Relaxed structures from a DFT study of the etch step SF4(g) → F (on 1 Hf) + SF3 (on 2 Hf and 1 O) (SF4 breaking its S-F bond) on bare monoclinic HfO2(-111)

They can include metastable forms and reference structures, such as a clean host or a free molecule. Learned potentials proposed many of the starting structures, and made any amorphous part.

A slab (F4Hf36O72S), relaxed in r2SCAN+rVV10 with the first 36 atoms held:
113
Lattice="11.8704 0 0 -4.9449 11.0328 0 0 0 25" pbc="T T F"
O 7.925 3.174 6
O 2.319 6.852 6
O -3.286 10.529 6
O 10.59 0.415 6.448
O 4.985 4.093 6.448
O -0.62 7.771 6.448
O 4.385 0.5 6.553
O -1.22 4.177 6.553
O 5.045 7.855 6.553
O 8.164 0.628 6.949
Hf 9.442 2.306 6.904
O 2.559 4.306 6.949
Hf 3.837 5.984 6.904
O -3.046 7.983 6.949
Hf -1.768 9.662 6.904
O 1.771 1.988 7.136
O 8.036 5.665 7.136
O 2.431 9.343 7.136
Hf 3.791 2.556 7.16
Hf -1.815 6.234 7.16
Hf 4.451 9.911 7.16
Hf 6.25 0.095 7.445
Hf 0.579 0.316 7.425
Hf 0.645 3.773 7.445
Hf 6.844 3.994 7.425
Hf 6.91 7.45 7.445
Hf 1.239 7.671 7.425
O 5.826 2.099 7.943
O 0.221 5.776 7.943
O 6.486 9.454 7.943
O -0.571 2.208 8.154
O 5.695 5.886 8.154
O 0.089 9.564 8.154
O 8.513 3.061 8.492
O 2.908 6.738 8.492
O -2.697 10.416 8.492
O 3.75 2.917 9.123
O -1.862 6.588 9.127
O 4.392 10.27 9.132
O 6.643 0.182 9.499
O 1.038 3.863 9.494
O 7.3 7.536 9.492
O 0.227 0.267 9.737
O 6.49 3.945 9.733
O 0.892 7.636 9.731
Hf 5.502 2.028 10.05
Hf -0.119 5.7 10.025
Hf 6.138 9.384 10.023
O 4.208 0.429 10.143
O -1.395 4.111 10.163
O 4.867 7.791 10.157
Hf -0.286 2.253 10.273
Hf 5.984 5.922 10.277
Hf 0.37 9.614 10.275
Hf 8.53 3.533 10.5
Hf 2.936 7.237 10.494
Hf -2.665 10.896 10.488
O 9.659 1.675 10.596
O 4.053 5.357 10.619
O -1.555 9.024 10.61
Hf 2.78 3.757 10.722
Hf -2.842 7.426 10.737
Hf 8.363 0.107 10.762
O 1.773 1.84 11.032
O 8.037 5.515 11.04
O 2.408 9.218 11.069
O 7.233 1.923 11.289
O 1.621 5.62 11.26
O -3.996 9.263 11.268
O 4.474 2.816 11.642
O -1.095 6.537 11.637
O 5.158 10.217 11.641
O -0.194 2.813 12.263
O 6.062 6.519 12.256
O 0.42 10.229 12.287
O 8.912 3.587 12.614
O 3.251 7.279 12.609
O -2.37 10.899 12.592
O 2.445 3.733 12.816
O -3.158 7.363 12.84
O 8.039 0.062 12.881
O 6.409 3.811 13.226
Hf 1.451 1.798 13.288
Hf 7.684 5.445 13.337
Hf 2.005 5.73 13.296
Hf 2.111 9.183 13.332
Hf -3.602 9.359 13.304
Hf 7.786 2.091 13.431
O 0.876 7.524 13.528
O 0.259 0.124 13.557
Hf 4.45 3.367 13.596
Hf -1.128 6.9 13.596
Hf 5.17 10.586 13.597
Hf -1.123 3.492 13.891
O 0.134 5.202 13.884
Hf 5.104 7.184 13.853
O 6.401 8.841 13.908
Hf -0.593 10.747 13.893
O 9.719 1.552 14.068
O 3.366 1.683 14.15
O 3.874 5.316 14.197
O -1.715 8.996 14.229
O -2.302 5.381 14.294
O 3.948 9.051 14.318
O 5.846 1.555 14.37
O 0.43 2.621 14.747
O 6.564 6.205 14.752
O 1.002 9.945 14.764
F 7.934 3.028 15.219
F 5.243 3.14 15.906
S 5.996 1.687 16.076
F 4.672 0.802 16.272
F 5.892 2.022 17.705

A slab (F4Hf36O72S), relaxed in r2SCAN+rVV10 with the first 36 atoms held:
113
Lattice="11.8704 0 0 -4.9449 11.0328 0 0 0 25" pbc="T T F"
O 7.925 3.174 6
O 2.319 6.852 6
O -3.286 10.529 6
O 10.59 0.415 6.448
O 4.985 4.093 6.448
O -0.62 7.771 6.448
O 4.385 0.5 6.553
O -1.22 4.177 6.553
O 5.045 7.855 6.553
O 8.164 0.628 6.949
Hf 9.442 2.306 6.904
O 2.559 4.306 6.949
Hf 3.837 5.984 6.904
O -3.046 7.983 6.949
Hf -1.768 9.662 6.904
O 1.771 1.988 7.136
O 8.036 5.665 7.136
O 2.431 9.343 7.136
Hf 3.791 2.556 7.16
Hf -1.815 6.234 7.16
Hf 4.451 9.911 7.16
Hf 6.25 0.095 7.445
Hf 0.579 0.316 7.425
Hf 0.645 3.773 7.445
Hf 6.844 3.994 7.425
Hf 6.91 7.45 7.445
Hf 1.239 7.671 7.425
O 5.826 2.099 7.943
O 0.221 5.776 7.943
O 6.486 9.454 7.943
O -0.571 2.208 8.154
O 5.695 5.886 8.154
O 0.089 9.564 8.154
O 8.513 3.061 8.492
O 2.908 6.738 8.492
O -2.697 10.416 8.492
O 3.725 2.86 9.126
O -1.874 6.564 9.129
O 4.406 10.245 9.13
O 6.631 0.18 9.501
O 1.02 3.854 9.492
O 7.303 7.548 9.508
O 0.224 0.256 9.726
O 6.488 3.931 9.731
O 0.881 7.616 9.734
Hf 5.483 2.019 10.033
Hf -0.124 5.699 10.025
Hf 6.15 9.384 10.037
O -1.395 4.1 10.221
O 4.886 7.781 10.198
O 4.226 0.421 10.254
Hf -0.298 2.23 10.262
Hf 5.983 5.913 10.269
Hf 0.376 9.587 10.316
Hf 8.53 3.524 10.506
O 4.038 5.343 10.547
Hf 2.938 7.21 10.483
Hf -2.659 10.895 10.515
O 9.631 1.663 10.562
O -1.583 9.032 10.578
Hf 8.366 0.071 10.738
Hf 2.763 3.761 10.716
Hf -2.839 7.433 10.749
O 1.736 1.83 11.035
O 8.031 5.499 11.034
O 2.457 9.184 11.007
O 7.197 1.902 11.296
O 1.614 5.601 11.259
O -3.966 9.316 11.31
O 4.518 2.916 11.625
O -1.091 6.563 11.626
O 5.172 10.237 11.644
O -0.304 2.666 12.293
O 5.995 6.365 12.275
O 0.394 9.893 12.329
O 8.769 3.521 12.635
O 3.215 7.23 12.602
O 2.596 0.011 12.769
O 2.413 3.671 12.767
O -3.216 7.329 12.814
O 3.059 11.008 12.82
Hf 1.331 1.796 13.316
Hf 7.675 5.451 13.34
Hf 1.992 5.658 13.315
Hf 2.106 9.062 13.293
Hf -3.569 9.368 13.348
Hf 7.529 1.955 13.351
O 0.197 0.105 13.615
Hf 4.473 3.303 13.586
Hf -1.134 6.846 13.595
Hf 5.117 10.565 13.614
O 6.465 3.769 13.659
O 0.896 7.4 13.687
O 5.516 1.457 13.839
O 0.081 5.072 13.774
O 6.395 8.818 13.827
Hf -1.255 3.442 13.877
Hf 5.094 7.151 13.864
O -1.683 8.811 14.119
Hf -0.467 10.646 14.102
O 9.403 1.572 14.228
O 3.884 5.283 14.181
O -2.347 5.322 14.318
O 3.972 9.005 14.297
O 3.024 2.183 14.656
O 0.241 2.547 14.79
O 6.597 6.263 14.766
O 1.166 9.889 14.805
F -1.476 10.903 15.79
F 2.365 3.744 16.295
S 2.674 2.195 16.387
F 4.239 2.342 16.6
F 2.535 2.325 18.043
